Relaxed crystal structures

ScN (Fm-3m), relaxed in r2SCAN+rVV10:
{"group": "Fm-3m", "cell": {"a": 4.489}, "sites": [["Sc", "4a", 0, 0, 0], ["N", "4b", 0.5, 0.5, 0.5]]}

La3B2N4 (Immm), relaxed in r2SCAN+rVV10:
{"group": "Immm", "cell": {"a": 3.615, "b": 6.408, "c": 10.976}, "sites": [["La", "2a", 0, 0, 0], ["La", "4j", 0.5, 0, 0.299], ["B", "4h", 0, 0.1418, 0.5], ["N", "8l", 0, 0.2545, 0.3827]]}

CaLa2B2N4 (Immm), relaxed in r2SCAN+rVV10:
{"group": "Immm", "cell": {"a": 3.597, "b": 6.383, "c": 10.911}, "sites": [["Ca", "2a", 0, 0, 0], ["La", "4j", 0.5, 0, 0.2993], ["B", "4h", 0, 0.1627, 0.5], ["N", "8l", 0, 0.2545, 0.3811]]}

YGa3 (P63/mmc), relaxed in r2SCAN+rVV10:
{"group": "P6_3/mmc", "cell": {"a": 6.253, "c": 4.473}, "sites": [["Y", "2c", "1/3", "2/3", 0.25], ["Ga", "6h", 0.855, 0.71, 0.25]]}

Y3N2 (R-3m), relaxed in r2SCAN+rVV10:
{"group": "R-3m", "cell": {"a": 3.484, "c": 26.173}, "sites": [["Y", "3a", 0, 0, 0], ["Y", "6c", 0, 0, 0.2294], ["N", "6c", 0, 0, 0.3887]]}

Y3N2 (C2/m), relaxed in r2SCAN+rVV10:
{"group": "C2/m", "cell": {"a": 6.053, "b": 10.453, "c": 6.084, "beta": 109.65}, "sites": [["Y", "4i", 0.2674, 0, 0.2561], ["Y", "8j", 0.2473, 0.3404, 0.2659], ["N", "2b", 0, 0.5, 0], ["N", "2c", 0, 0, 0.5], ["N", "4h", 0, 0.3348, 0.5]]}

ScAl2B6 (P6/mmm), relaxed in r2SCAN+rVV10:
{"group": "P6/mmm", "cell": {"a": 5.26, "c": 3.352}, "sites": [["Sc", "1a", 0, 0, 0], ["Al", "2c", "1/3", "2/3", 0], ["B", "6k", 0.3354, 0, 0.5]]}

ScAl2B6 (P6/mmm), relaxed in r2SCAN+rVV10:
{"group": "P6/mmm", "cell": {"a": 3.029, "c": 10.058}, "sites": [["Sc", "1a", 0, 0, 0], ["Al", "2e", 0, 0, 0.3343], ["B", "4h", "1/3", "2/3", 0.1798], ["B", "2d", "1/3", "2/3", 0.5]]}
